Relaxed point defects in Ag2SiMgTe4 (I-4)

Each is one defect in a periodic cell, named by the atoms that it adds and removes. Nearby atoms may have rearranged, and its site needn't be the most stable one. Unless it was free, the lattice is the bulk crystal's, which may come from another functional.

Te in place of one Ag atom (Ag11Mg6Si6Te25, charge +1), loosely relaxed in r2SCAN:
48
Lattice="-9.5762 3.1921 -6.1391 -3.1921 9.5762 6.1391 3.1921 9.5762 -6.1391" pbc="T T T"
Ag -6.258 9.58 -9.209
Te -4.894 11.376 -7.656
Te -7.787 7.944 -7.587
Te -7.774 14.307 -7.63
Ag -3.179 9.69 -6.195
Si -6.368 12.794 -6.155
Si -6.261 6.517 -6.123
Ag -9.556 9.6 -6.103
Ag -9.572 15.87 -6.134
Si -6.263 19.046 -6.086
Te -7.789 5.015 -4.875
Te -4.79 7.985 -4.683
Te -7.84 11.34 -4.68
Te -1.488 11.342 -4.699
Te -4.873 14.236 -4.694
Te -7.861 17.641 -4.726
Te 1.256 7.613 -4.586
Mg -6.43 3.331 -3.155
Ag -9.468 6.37 -3.186
Ag -3.171 6.458 -3.06
Mg -6.336 9.627 -3.066
Ag -3.227 12.74 -3.065
Mg -6.381 15.933 -3.11
Ag -3.238 19.047 -3.073
Mg -0.027 9.712 -3.002
Ag -9.491 12.845 -3.014
Mg -0.065 15.978 -2.999
Te -1.941 1.859 -1.508
Te -4.686 4.764 -1.476
Te -8.038 8.058 -1.493
Te -10.839 10.899 -1.502
Te -1.69 8.13 -1.435
Te -4.651 11.072 -1.392
Te -1.745 14.412 -1.427
Te -8.035 14.53 -1.403
Te -4.704 17.394 -1.433
Te -0.544 18.614 -0.355
Si -3.361 15.77 -0.055
Ag -6.369 6.414 0.016
Si -3.177 9.583 0.027
Si -3.268 3.348 0.067
Ag -6.455 12.691 0.052
Te -1.725 4.724 1.51
Te -4.649 8.116 1.469
Te -8.124 11.012 1.537
Te -1.691 11.021 1.514
Te -4.746 14.389 1.53
Mg -3.101 12.769 3.141

Te in place of one Ag atom (Ag11Mg6Si6Te25, charge +2, atomic moments summing to 0.6 μB), relaxed in r2SCAN:
48
Lattice="-9.5762 3.1921 -6.1391 -3.1921 9.5762 6.1391 3.1921 9.5762 -6.1391" pbc="T T T"
Ag -6.272 9.567 -9.211
Te -7.813 7.923 -7.603
Te -4.909 11.342 -7.638
Te -7.794 14.283 -7.629
Si -6.287 6.484 -6.173
Ag -3.186 9.653 -6.194
Si -6.375 12.781 -6.155
Ag -9.545 9.608 -6.129
Si -0.098 12.926 -6.071
Ag -9.573 15.875 -6.14
Ag -3.193 15.982 -6.114
Si -6.266 19.035 -6.06
Te -7.806 5.051 -4.762
Te -4.839 7.937 -4.695
Te -7.85 11.328 -4.688
Te -1.505 11.338 -4.706
Te -4.883 14.229 -4.703
Te -7.868 17.626 -4.715
Te 1.307 7.663 -4.6
Mg -6.405 3.262 -3.116
Ag -9.546 6.427 -3.115
Ag -3.179 6.461 -3.076
Mg -6.333 9.646 -3.069
Ag -3.227 12.753 -3.074
Mg -6.391 15.91 -3.101
Mg -0.047 9.707 -3.012
Ag -9.51 12.815 -3.029
Mg -0.048 15.955 -3.026
Ag -3.198 19.026 -3.049
Te -1.947 1.886 -1.524
Te -4.689 4.774 -1.481
Te -8.038 8.075 -1.482
Te -10.847 10.899 -1.485
Te -1.7 8.119 -1.448
Te -4.646 11.089 -1.394
Te -1.734 14.419 -1.438
Te -8.053 14.483 -1.405
Te -4.704 17.392 -1.44
Te -0.407 18.788 -0.278
Si -3.319 15.804 -0.069
Si -3.177 9.581 0.009
Ag -6.428 12.704 0.071
Te -1.717 4.733 1.472
Te -4.646 8.106 1.459
Te -8.09 10.997 1.543
Te -1.684 11.011 1.495
Te -4.714 14.439 1.519
Mg -3.105 12.768 3.088

Te in place of one Mg atom (Ag12Mg5Si6Te25, charge +2), loosely relaxed in r2SCAN:
48
Lattice="-9.5762 3.1921 -6.1391 -3.1921 9.5762 6.1391 3.1921 9.5762 -6.1391" pbc="T T T"
Ag -6.394 9.6 -9.158
Ag -6.407 15.971 -9.204
Te -7.859 7.861 -7.602
Te -4.885 11.293 -7.593
Te -7.845 14.254 -7.587
Si -6.436 12.711 -6.183
Si -6.44 6.421 -6.093
Ag -3.231 9.609 -6.075
Ag 3.176 9.601 -6.121
Si -0.003 12.762 -6.137
Te -8.012 17.812 -4.863
Te -4.748 14.147 -4.811
Te -7.893 4.922 -4.676
Te -4.89 7.828 -4.677
Te 1.494 7.861 -4.677
Te -7.862 11.285 -4.674
Te -1.472 11.282 -4.682
Mg -6.388 3.225 -3.079
Mg -6.363 9.561 -3.077
Ag -9.608 12.764 -3.117
Te -6.401 15.934 -3.119
Ag -3.188 6.391 -3.041
Mg -0.008 9.566 -3.04
Ag -3.152 12.722 -3.037
Te -4.651 4.662 -1.456
Te -8.105 8.089 -1.471
Te -4.652 11.036 -1.458
Te -11.056 11.096 -1.455
Te -1.719 14.5 -1.485
Te -1.74 1.704 -1.447
Te -1.721 8.086 -1.444
Te -8.207 14.32 -1.294
Te -4.564 17.544 -1.327
Si -9.527 9.637 -0.081
Ag -6.301 6.441 -0.048
Ag -0.01 6.378 0.009
Si -3.182 9.568 -0.009
Ag -0.084 12.723 -0.049
Ag -6.313 12.68 0.079
Si -3.139 15.903 0.061
Te -1.709 4.643 1.45
Te -4.651 8.116 1.461
Te -8.112 11.034 1.485
Te -1.735 11.051 1.457
Te -4.684 14.496 1.472
Mg -3.157 6.394 3.039
Ag -6.351 9.591 3.048
Mg -3.218 12.755 3.076

Te in place of one Mg atom (Ag12Mg5Si6Te25, charge +1, atomic moments summing to 0.6 μB), loosely relaxed in r2SCAN:
48
Lattice="-9.5762 3.1921 -6.1391 -3.1921 9.5762 6.1391 3.1921 9.5762 -6.1391" pbc="T T T"
Ag -6.376 12.805 -12.231
Ag -6.391 9.554 -9.172
Ag -6.445 16 -9.162
Te -4.864 11.227 -7.605
Te -7.844 14.225 -7.588
Te -7.83 7.843 -7.548
Si -6.375 12.698 -6.213
Ag -3.151 9.53 -6.098
Ag -9.531 9.599 -6.101
Si 0.007 12.759 -6.133
Si -6.421 6.394 -6.019
Te -8.04 17.852 -4.966
Te -4.712 14.174 -4.911
Te 1.515 7.862 -4.669
Te -7.838 11.345 -4.652
Te -1.478 11.29 -4.681
Te -7.917 4.937 -4.593
Te -4.893 7.859 -4.627
Te -6.796 15.621 -3.502
Mg -6.383 3.198 -3.072
Mg -6.359 9.606 -3.06
Mg 0.003 9.562 -3.065
Ag -9.592 12.829 -3.07
Ag -3.188 12.754 -3.078
Ag -3.157 6.419 -3.032
Ag -3.215 19.07 -2.985
Te -4.623 4.653 -1.475
Te -8.103 8.126 -1.476
Te -11.056 11.116 -1.47
Te -1.761 14.528 -1.519
Te -1.743 1.682 -1.438
Te -1.698 8.108 -1.415
Te -4.638 11.07 -1.437
Te -4.692 17.38 -1.412
Te -8.208 14.291 -1.146
Ag -6.226 6.511 -0.11
Si -9.514 9.684 -0.08
Ag -0.123 12.731 -0.134
Si -3.158 9.605 0.009
Si -3.169 15.972 0.025
Ag -6.253 12.696 0.18
Te -1.708 4.666 1.443
Te -4.637 8.162 1.476
Te -8.078 11.015 1.519
Te -1.711 11.094 1.472
Te -4.622 14.525 1.518
Mg -3.168 6.401 3.046
Mg -3.201 12.765 3.127

Ag in place of one Te atom (Ag13Mg6Si6Te23, charge +1), relaxed in r2SCAN:
48
Lattice="-9.5762 3.1921 -6.1391 -3.1921 9.5762 6.1391 3.1921 9.5762 -6.1391" pbc="T T T"
Ag -6.365 9.462 -9.116
Mg -3.239 12.823 -9.115
Ag -6.904 16.336 -8.762
Te -4.928 11.277 -7.603
Te -7.889 14.134 -7.591
Te -7.794 7.735 -7.512
Ag -9.462 9.548 -6.162
Ag -9.558 15.917 -6.156
Si -6.377 6.128 -6.09
Ag -3.234 9.508 -6.128
Si -6.365 12.749 -6.115
Si -0.025 12.77 -6.096
Si -6.38 19.17 -6.096
Te -4.947 7.744 -4.692
Te -7.837 11.287 -4.666
Te -1.497 11.276 -4.694
Te -4.829 14.22 -4.732
Te -7.857 17.693 -4.694
Te 1.446 7.727 -4.568
Mg -6.205 16.055 -3.181
Ag -3.14 6.435 -3.108
Mg -6.339 9.54 -3.112
Mg -0.07 9.518 -3.078
Ag -9.481 12.86 -3.054
Ag -3.152 12.779 -3.049
Te -7.923 14.592 -1.598
Te -4.603 4.692 -1.487
Te -4.63 11.035 -1.493
Te -1.685 14.494 -1.451
Te -1.663 1.801 -1.405
Te -8.097 8.142 -1.418
Te -1.716 8.052 -1.397
Te -11.007 11.141 -1.416
Te -4.584 17.5 -1.45
Ag -6.34 12.803 -0.122
Ag -0.327 18.908 -0.144
Ag -6.311 6.378 -0.004
Si -3.181 9.585 -0.007
Si -3.195 15.932 -0.005
Ag -10.279 13.375 0.308
Te -1.745 4.757 1.439
Te -8.147 11.204 1.426
Te -4.684 14.472 1.424
Te -4.755 8.216 1.454
Te -1.705 11.033 1.476
Mg -3.285 6.486 3.038
Mg -3.138 12.824 3.05
Ag -6.388 9.761 3.102

Ag in place of one Te atom (Ag13Mg6Si6Te23, charge +3), relaxed in r2SCAN:
48
Lattice="-9.5762 3.1921 -6.1391 -3.1921 9.5762 6.1391 3.1921 9.5762 -6.1391" pbc="T T T"
Ag -6.481 9.467 -9.231
Ag -6.959 16.337 -8.521
Mg -2.323 11.673 -7.955
Te -7.911 7.796 -7.554
Te -5.029 11.132 -7.601
Te -7.86 13.993 -7.65
Si -6.123 6.452 -6.472
Ag -3.254 9.498 -6.198
Ag -9.581 9.614 -6.095
Si -6.406 12.644 -6.093
Ag -3.217 15.969 -5.957
Te -7.939 17.72 -4.774
Te -4.934 7.742 -4.708
Te -1.446 11.309 -4.739
Te -4.844 14.063 -4.687
Te 1.353 7.751 -4.603
Te -7.903 11.251 -4.614
Mg -5.971 16.27 -3.547
Ag -3.245 6.298 -3.074
Mg -6.412 9.51 -3.074
Ag -9.492 12.946 -3.126
Mg -0.189 9.456 -3.036
Ag -3.079 12.701 -2.999
Te -7.765 14.715 -1.847
Te -4.683 11.034 -1.514
Te -1.691 14.521 -1.476
Te -4.613 17.519 -1.489
Te -1.698 1.9 -1.392
Te -1.864 8 -1.384
Te -11.041 11.267 -1.435
Te -4.697 4.692 -1.323
Te -8.131 8.183 -1.29
Ag -0.496 18.855 -0.291
Ag 0.076 12.671 -0.184
Ag -6.412 12.796 -0.161
Ag -9.58 13.443 -0.132
Si -3.264 9.595 0.007
Si -3.231 15.905 -0.03
Si -9.649 9.704 0.051
Si -3.121 3.354 0.153
Te -1.712 11.067 1.375
Te -4.77 14.468 1.372
Te -4.845 8.302 1.537
Te -8.348 11.396 1.485
Te -1.657 4.797 1.622
Mg -3.187 12.795 2.93
Mg -3.301 6.577 3.049
Ag -6.512 9.958 3.104

Ag in place of one Te atom (Ag13Mg6Si6Te23, charge -1), relaxed in r2SCAN:
48
Lattice="-9.5762 3.1921 -6.1391 -3.1921 9.5762 6.1391 3.1921 9.5762 -6.1391" pbc="T T T"
Ag -6.407 12.769 -12.021
Mg -4.497 12.497 -9.966
Ag -6.844 14.455 -9.849
Ag -6.246 9.828 -9.253
Te -7.673 8.036 -7.683
Te -4.801 11.355 -7.465
Te -7.92 14.239 -7.378
Si -6.2 6.544 -6.146
Ag -2.953 9.62 -6.075
Ag -9.474 9.475 -6.036
Si -6.38 12.723 -6.047
Ag -7.902 5.203 -5.241
Te 1.359 7.848 -4.657
Te -4.703 8 -4.663
Te -4.827 14.249 -4.726
Te -7.822 17.771 -4.679
Te -1.365 11.36 -4.62
Te -7.823 11.272 -4.548
Mg -6.272 16.017 -3.158
Mg -6.326 9.499 -2.972
Ag -9.501 12.828 -2.963
Ag -3.206 12.753 -3.039
Ag -3.23 6.359 -2.945
Mg -0.033 9.57 -2.936
Te -8.246 8.048 -1.557
Te -4.673 4.478 -1.541
Te -1.707 14.51 -1.474
Te -7.955 14.617 -1.517
Te -4.569 17.482 -1.513
Te -1.618 1.736 -1.427
Te -11.067 11.139 -1.384
Te -4.659 11.067 -1.358
Te -1.711 8.043 -1.318
Ag -6.291 6.385 -0.188
Si -3.112 3.264 -0.003
Si -9.51 9.621 -0.03
Si -3.234 15.929 -0.009
Si -3.175 9.582 0.071
Ag -6.484 12.769 0.066
Ag -0.083 12.9 0.138
Te -4.684 8.09 1.476
Te -1.696 11.052 1.546
Te -4.699 14.483 1.474
Te -1.501 4.454 1.603
Te -8.334 11.23 1.569
Mg -3.071 6.359 3.046
Ag -6.368 9.762 2.995
Mg -3.103 12.884 3.134

Ag in place of one Te atom (Ag13Mg6Si6Te23, charge -3), relaxed in r2SCAN:
48
Lattice="-9.5762 3.1921 -6.1391 -3.1921 9.5762 6.1391 3.1921 9.5762 -6.1391" pbc="T T T"
Mg -4.131 12.858 -9.648
Ag -6.668 14.383 -9.419
Ag -6.381 9.792 -9.312
Te -7.756 7.994 -7.694
Te -4.92 11.293 -7.473
Te -8.124 14.084 -7.191
Si -6.24 6.477 -6.185
Ag -2.839 9.713 -6.242
Ag -9.535 9.463 -6.016
Si -6.439 12.637 -5.957
Ag -9.665 16.224 -5.891
Ag -9.205 3.592 -5.657
Te -4.552 7.99 -4.926
Te 1.435 7.983 -4.798
Te -4.89 14.226 -4.701
Te -7.78 17.863 -4.7
Te -1.387 11.376 -4.601
Ag -7.734 5.735 -4.508
Te -7.819 11.127 -4.439
Mg -6.376 16.044 -3.194
Ag -3.292 6.339 -3.062
Mg -6.29 9.123 -3.094
Mg -0.025 9.509 -2.998
Ag -9.621 12.737 -3.013
Ag -3.282 12.73 -2.999
Te -8.037 7.263 -2.16
Te -4.673 4.444 -1.577
Te -8.026 14.548 -1.596
Te -4.522 17.461 -1.626
Te -4.787 10.951 -1.455
Te -1.717 14.507 -1.496
Te -1.766 8 -1.382
Te -1.549 1.719 -1.31
Te -11.209 11.266 -1.296
Ag -6.26 6.308 -0.26
Si -9.362 9.674 -0.22
Si -3.113 3.269 0.015
Si -3.243 9.557 -0.006
Si -3.201 15.975 -0.028
Ag -6.538 12.763 0.072
Te -4.784 8.117 1.422
Te -4.678 14.471 1.414
Te -1.766 11.038 1.467
Te -1.627 4.55 1.649
Te -8.356 11.327 1.633
Ag -6.347 9.915 2.995
Mg -3.132 6.513 3.086
Mg -3.155 12.839 3.116

Ag in place of one Te atom (Ag13Mg6Si6Te23, charge +2, atomic moments summing to 0.6 μB), relaxed in r2SCAN:
48
Lattice="-9.5762 3.1921 -6.1391 -3.1921 9.5762 6.1391 3.1921 9.5762 -6.1391" pbc="T T T"
Ag -6.391 9.55 -9.228
Ag -6.871 16.325 -8.604
Mg -2.142 11.483 -7.803
Te -4.957 11.32 -7.697
Te -7.84 7.846 -7.622
Te -7.895 14.071 -7.608
Ag -3.544 9.3 -6.403
Si -6.413 6.238 -6.264
Ag -9.495 9.614 -6.186
Si -6.372 12.708 -6.103
Te -1.424 11.336 -4.81
Te -7.904 17.712 -4.751
Te -5.056 7.702 -4.677
Te 1.409 7.799 -4.65
Te -7.873 11.292 -4.652
Te -4.847 14.193 -4.734
Mg -6.244 16.079 -3.279
Ag -3.247 6.375 -3.097
Mg -0.136 9.502 -3.084
Mg -6.393 9.557 -3.081
Ag -3.122 12.744 -3.112
Ag -9.49 12.928 -3.086
Te -7.884 14.589 -1.604
Te -10.973 11.127 -1.475
Te -4.64 11.068 -1.519
Te -1.731 14.52 -1.489
Te -4.627 17.559 -1.539
Te -1.638 1.874 -1.403
Te -4.617 4.617 -1.413
Te -1.81 8.039 -1.418
Te -8.056 8.157 -1.304
Ag -0.297 18.906 -0.26
Ag -6.352 12.721 -0.057
Ag 0.018 12.727 -0.093
Si -3.216 9.618 -0.015
Ag -10.251 13.428 0.048
Si -3.227 15.969 -0.045
Si -3.05 3.369 0.13
Ag -6.266 6.353 0.074
Si -9.558 9.646 0.082
Te -1.71 11.073 1.426
Te -4.74 14.531 1.376
Te -4.801 8.298 1.497
Te -8.397 11.439 1.507
Te -1.598 4.842 1.58
Mg -3.316 6.534 3.038
Ag -6.478 9.985 3.019
Mg -3.166 12.868 2.954

Ag in place of one Te atom (Ag13Mg6Si6Te23, charge -2, atomic moments summing to 0.6 μB), relaxed in r2SCAN:
48
Lattice="-9.5762 3.1921 -6.1391 -3.1921 9.5762 6.1391 3.1921 9.5762 -6.1391" pbc="T T T"
Mg -4.126 12.829 -9.723
Ag -6.715 14.424 -9.454
Ag -6.374 9.792 -9.312
Te -7.725 8.007 -7.675
Te -4.897 11.306 -7.508
Te -8.124 14.089 -7.222
Ag -2.858 9.726 -6.247
Si -6.221 6.563 -6.108
Ag -9.516 9.485 -6.025
Si -6.423 12.657 -5.998
Ag -9.242 3.585 -5.677
Te -4.539 8.039 -4.844
Te 1.457 7.974 -4.807
Te -4.884 14.238 -4.728
Te -7.823 17.762 -4.67
Te -1.386 11.385 -4.628
Ag -7.798 5.781 -4.517
Te -7.801 11.165 -4.474
Mg -6.272 9.247 -3.06
Mg -6.367 15.974 -3.127
Ag -3.26 6.337 -3.041
Mg -0.035 9.507 -3.025
Ag -9.573 12.726 -2.982
Ag -3.273 12.742 -3.035
Te -8.187 7.584 -2.004
Te -4.699 4.45 -1.627
Te -4.539 17.452 -1.604
Te -1.713 14.498 -1.507
Te -8.063 14.555 -1.494
Te -1.566 1.729 -1.352
Te -1.745 8.006 -1.38
Te -4.732 10.992 -1.425
Te -11.149 11.176 -1.303
Ag -6.34 6.325 -0.329
Si -9.469 9.559 -0.131
Si -3.133 3.267 -0.025
Si -3.22 9.548 0.01
Si -3.187 15.97 -0.037
Ag -6.497 12.752 0.07
Ag -0.148 12.963 0.223
Te -4.758 8.066 1.394
Te -4.654 14.482 1.426
Te -1.752 11.002 1.52
Te -1.6 4.521 1.591
Te -8.315 11.215 1.582
Ag -6.306 9.816 2.993
Mg -3.114 6.454 3.051
Mg -3.127 12.854 3.12

Ag in place of one Mg atom (Ag13Mg5Si6Te24, charge -1), relaxed in r2SCAN:
48
Lattice="-9.5762 3.1921 -6.1391 -3.1921 9.5762 6.1391 3.1921 9.5762 -6.1391" pbc="T T T"
Ag -6.386 12.76 -12.261
Ag -6.362 9.552 -9.24
Mg -3.193 12.748 -9.211
Ag -6.393 15.966 -9.188
Te -7.84 7.852 -7.589
Te -4.915 11.27 -7.602
Te -7.842 14.237 -7.571
Si -6.382 6.338 -6.15
Ag -9.56 9.576 -6.134
Ag -3.179 9.556 -6.139
Si -6.343 12.772 -6.127
Ag -3.213 15.938 -6.123
Ag -9.568 16.003 -6.124
Si -6.422 19.135 -6.129
Te -7.876 4.909 -4.663
Te -4.925 7.841 -4.686
Te 1.484 7.849 -4.665
Te -7.855 11.307 -4.683
Te -1.46 11.298 -4.685
Te -4.915 14.242 -4.67
Te -7.838 17.662 -4.679
Ag -3.194 6.384 -3.085
Mg -6.391 9.573 -3.073
Mg 0.021 9.583 -3.063
Ag -9.571 12.779 -3.053
Ag -3.202 12.771 -3.096
Mg -0.015 15.96 -3.063
Ag -3.196 19.141 -3.051
Ag -6.37 15.953 -3.043
Te -1.712 1.721 -1.462
Te -4.654 4.662 -1.457
Te -8.113 8.109 -1.452
Te -1.722 8.098 -1.465
Te -11.054 11.054 -1.463
Te -4.656 11.052 -1.455
Te -8.111 14.485 -1.458
Te -1.741 14.487 -1.459
Te -4.657 17.436 -1.453
Si -3.184 3.19 -0.005
Si -3.191 9.574 -0.006
Ag -6.414 12.776 -0.002
Si -3.202 15.993 -0.014
Te -4.674 8.108 1.447
Te -1.708 11.041 1.45
Te -4.665 14.493 1.441
Te -1.713 4.665 1.459
Te -8.106 11.028 1.453
Mg -3.181 12.783 3.058

Mg in place of one Te atom (Ag12Mg7Si6Te23, charge +2), relaxed in r2SCAN:
48
Lattice="-9.5762 3.1921 -6.1391 -3.1921 9.5762 6.1391 3.1921 9.5762 -6.1391" pbc="T T T"
Ag -6.295 9.634 -9.437
Ag -6.721 16.209 -8.828
Mg -2.814 12.153 -8.636
Te -7.747 7.933 -7.713
Te -7.851 14.114 -7.596
Te -5.026 11.141 -7.514
Ag -9.408 9.645 -6.249
Ag -9.55 15.895 -6.175
Ag -3.174 9.47 -6.146
Si -6.363 12.737 -6.064
Si 0.011 12.752 -6.07
Ag -3.173 15.93 -6.061
Si -6.314 19.108 -6.055
Si -6.506 6.314 -6.026
Mg -9.104 6.151 -5.782
Te -4.939 7.819 -4.675
Te 1.37 7.804 -4.661
Te -1.474 11.271 -4.691
Te -7.816 17.605 -4.705
Te -7.863 11.307 -4.62
Te -4.88 14.212 -4.649
Ag -3.22 6.379 -3.102
Mg -6.319 9.587 -3.078
Ag -9.499 12.856 -3.051
Mg -0.078 9.52 -3.04
Ag -3.171 12.738 -3.048
Mg -6.381 15.914 -3.007
Mg 0.095 16.028 -2.899
Te -1.69 14.46 -1.458
Te -4.602 17.452 -1.504
Te -1.546 1.819 -1.415
Te -4.595 4.645 -1.407
Te -1.748 8.028 -1.445
Te -8.024 8.102 -1.417
Te -4.62 11.029 -1.428
Te -10.886 11.114 -1.37
Te -8.143 14.521 -1.375
Ag -0.331 18.736 -0.337
Ag -6.378 12.77 -0.076
Si -3.161 9.543 0.007
Si -3.22 15.915 -0.042
Te -1.603 4.702 1.42
Te -4.73 14.49 1.393
Te -4.571 8.02 1.474
Te -7.983 11.032 1.474
Te -1.674 11.002 1.457
Mg -3.076 12.895 2.885
Ag -6.227 9.531 3.064

Mg in place of one Te atom (Ag12Mg7Si6Te23, charge +4), relaxed in r2SCAN:
48
Lattice="-9.5762 3.1921 -6.1391 -3.1921 9.5762 6.1391 3.1921 9.5762 -6.1391" pbc="T T T"
Ag -6.374 9.58 -9.254
Ag -6.946 16.357 -8.548
Mg -2.162 11.559 -7.807
Te -7.839 14.007 -7.702
Te -7.885 7.924 -7.644
Te -4.965 11.179 -7.579
Si -6.38 6.422 -6.31
Ag -3.325 9.397 -6.229
Si -6.393 12.698 -6.101
Ag -3.151 15.957 -6.058
Si -6.418 19.211 -6.074
Te -1.426 11.361 -4.797
Te -7.937 17.688 -4.772
Te -5.006 7.768 -4.698
Te -7.892 11.273 -4.661
Te -4.841 14.161 -4.737
Te 1.35 7.749 -4.622
Mg -6.182 16.116 -3.345
Ag -3.259 6.363 -3.11
Mg -0.189 9.473 -3.073
Mg -6.396 9.589 -3.063
Ag -3.115 12.752 -3.094
Ag -9.522 12.89 -3.139
Te -7.948 14.636 -1.683
Te -4.662 11.108 -1.519
Te -1.7 14.503 -1.485
Te -4.632 17.501 -1.5
Te -1.627 1.936 -1.407
Te -4.655 4.678 -1.373
Te -1.87 8.035 -1.409
Te -11.017 11.226 -1.415
Te -8.095 8.165 -1.319
Ag -0.549 18.818 -0.356
Ag 0.094 12.664 -0.199
Ag -6.427 12.773 -0.108
Ag 0.013 6.455 -0.037
Si -3.249 9.641 -0.011
Si -3.234 15.896 -0.038
Si -3.054 3.397 0.14
Mg -9.729 13.286 0.098
Te -1.687 11.079 1.373
Te -4.782 14.489 1.376
Te -4.834 8.298 1.481
Te -8.3 11.317 1.534
Te -1.6 4.854 1.596
Mg -3.146 12.849 2.898
Mg -3.335 6.553 3.017
Ag -6.389 9.859 3.189

Mg in place of one Te atom (Ag12Mg7Si6Te23, charge -2), loosely relaxed in r2SCAN:
48
Lattice="-9.5762 3.1921 -6.1391 -3.1921 9.5762 6.1391 3.1921 9.5762 -6.1391" pbc="T T T"
Ag -5.894 12.631 -11.682
Mg -4.059 13.022 -9.708
Ag -6.241 9.811 -9.344
Ag -6.548 16.026 -8.626
Te -7.777 8.013 -7.899
Te -4.835 11.322 -7.529
Te -7.931 14.027 -7.5
Ag -9.424 9.57 -6.233
Si -6.58 6.555 -6.114
Ag -2.915 9.664 -6.145
Si -6.352 12.656 -6.051
Ag -3.018 15.728 -6.136
Ag -9.525 15.961 -6.141
Mg -8.915 5.626 -5.165
Te -4.864 8.055 -4.898
Te 1.428 7.86 -4.779
Te -1.308 11.387 -4.711
Te -7.81 17.667 -4.683
Te -7.869 11.242 -4.585
Te -4.918 14.191 -4.608
Ag -3.469 6.358 -3.181
Mg -6.284 9.519 -3.06
Mg -0.109 9.488 -3.137
Ag -3.182 12.624 -3.075
Ag -9.549 12.799 -3.011
Mg -6.438 15.899 -2.989
Te -5.251 4.638 -2.057
Te -1.793 7.94 -1.512
Te -1.679 14.421 -1.511
Te -4.564 17.39 -1.537
Te -1.302 1.521 -1.311
Te -7.903 8.062 -1.281
Te -10.956 11.031 -1.348
Te -4.676 11.019 -1.329
Te -8.21 14.545 -1.336
Si -3.11 3.346 -0.315
Si -3.159 9.46 -0.002
Si -3.181 15.876 -0.032
Si -9.441 9.567 0.073
Ag -6.55 12.713 0.158
Te -1.676 10.978 1.408
Te -4.716 14.472 1.448
Te -1.303 4.58 1.543
Te -4.553 7.94 1.498
Te -8.258 11.101 1.699
Mg -3.173 12.722 3.024
Mg -2.938 6.255 3.11
Ag -6.2 9.637 3.056

Mg in place of one Te atom (Ag12Mg7Si6Te23, charge +3, atomic moments summing to 0.6 μB), relaxed in r2SCAN:
48
Lattice="-9.5762 3.1921 -6.1391 -3.1921 9.5762 6.1391 3.1921 9.5762 -6.1391" pbc="T T T"
Ag -6.387 9.543 -9.253
Ag -6.94 16.341 -8.565
Mg -2.165 11.535 -7.804
Te -4.966 11.252 -7.666
Te -7.868 14.019 -7.674
Te -7.87 7.907 -7.608
Ag -3.407 9.406 -6.274
Si -6.441 6.353 -6.211
Ag -9.535 9.655 -6.17
Si -6.375 12.7 -6.113
Si -6.402 19.193 -6.083
Te -1.432 11.342 -4.804
Te -4.825 14.169 -4.759
Te -7.921 17.686 -4.768
Te -5.007 7.773 -4.675
Te -7.878 11.297 -4.651
Te 1.357 7.758 -4.632
Mg -6.204 16.067 -3.335
Ag -3.245 6.365 -3.11
Mg -0.184 9.476 -3.083
Mg -6.39 9.585 -3.075
Ag -3.118 12.748 -3.092
Ag -9.512 12.915 -3.108
Te -7.961 14.666 -1.65
Te -4.666 11.103 -1.511
Te -1.711 14.516 -1.489
Te -4.663 17.516 -1.518
Te -1.621 1.929 -1.41
Te -4.632 4.645 -1.407
Te -1.855 8.043 -1.408
Te -11.01 11.206 -1.421
Te -8.086 8.162 -1.338
Ag -0.51 18.835 -0.339
Ag 0.076 12.679 -0.174
Ag -6.435 12.797 -0.123
Si -3.244 15.93 -0.052
Si -3.243 9.641 -0.013
Si -3.063 3.383 0.132
Ag -6.304 6.38 0.061
Mg -9.768 13.284 0.123
Te -1.699 11.085 1.393
Te -4.766 14.502 1.366
Te -4.815 8.293 1.484
Te -8.296 11.307 1.523
Te -1.605 4.844 1.584
Mg -3.134 12.884 2.923
Mg -3.325 6.54 3.014
Ag -6.385 9.852 3.19

Mg in place of one Te atom (Ag12Mg7Si6Te23, charge +1, atomic moments summing to 0.6 μB), relaxed in r2SCAN:
48
Lattice="-9.5762 3.1921 -6.1391 -3.1921 9.5762 6.1391 3.1921 9.5762 -6.1391" pbc="T T T"
Ag -6.275 9.661 -9.426
Ag -6.72 16.216 -8.819
Mg -2.874 12.285 -8.715
Te -7.745 7.932 -7.751
Te -7.843 14.095 -7.627
Te -5 11.171 -7.513
Ag -9.419 9.606 -6.233
Ag -9.503 15.927 -6.237
Ag -3.148 9.511 -6.121
Si -6.367 12.742 -6.06
Si -0.04 12.797 -6.121
Si -6.275 19.11 -6.053
Si -6.538 6.319 -6.038
Ag -3.221 15.924 -6.028
Mg -9.149 6.205 -5.783
Te -4.935 7.828 -4.733
Te -1.538 11.293 -4.655
Te -7.81 17.619 -4.71
Te 1.357 7.802 -4.648
Te -7.846 11.277 -4.631
Te -4.92 14.219 -4.6
Ag -3.232 6.374 -3.143
Mg -6.301 9.549 -3.08
Mg -0.126 9.544 -3.073
Ag -9.497 12.829 -3.076
Ag -3.217 12.735 -2.992
Mg -6.411 15.937 -2.973
Te -1.742 8.002 -1.468
Te -1.689 14.48 -1.472
Te -4.597 17.445 -1.481
Te -1.422 1.778 -1.431
Te -4.726 4.762 -1.445
Te -7.998 8.077 -1.402
Te -4.65 10.998 -1.389
Te -8.159 14.502 -1.366
Te -10.857 11.13 -1.333
Ag -0.369 18.653 -0.402
Si -3.147 9.511 -0.001
Ag -6.41 12.757 -0.02
Si -3.22 15.9 -0.024
Te -1.611 10.991 1.373
Te -4.706 14.455 1.415
Te -1.59 4.764 1.46
Te -4.545 7.995 1.479
Te -7.952 10.982 1.548
Mg -3.037 12.803 2.872
Ag -6.147 9.498 3.129
Mg -3.044 6.466 3.253
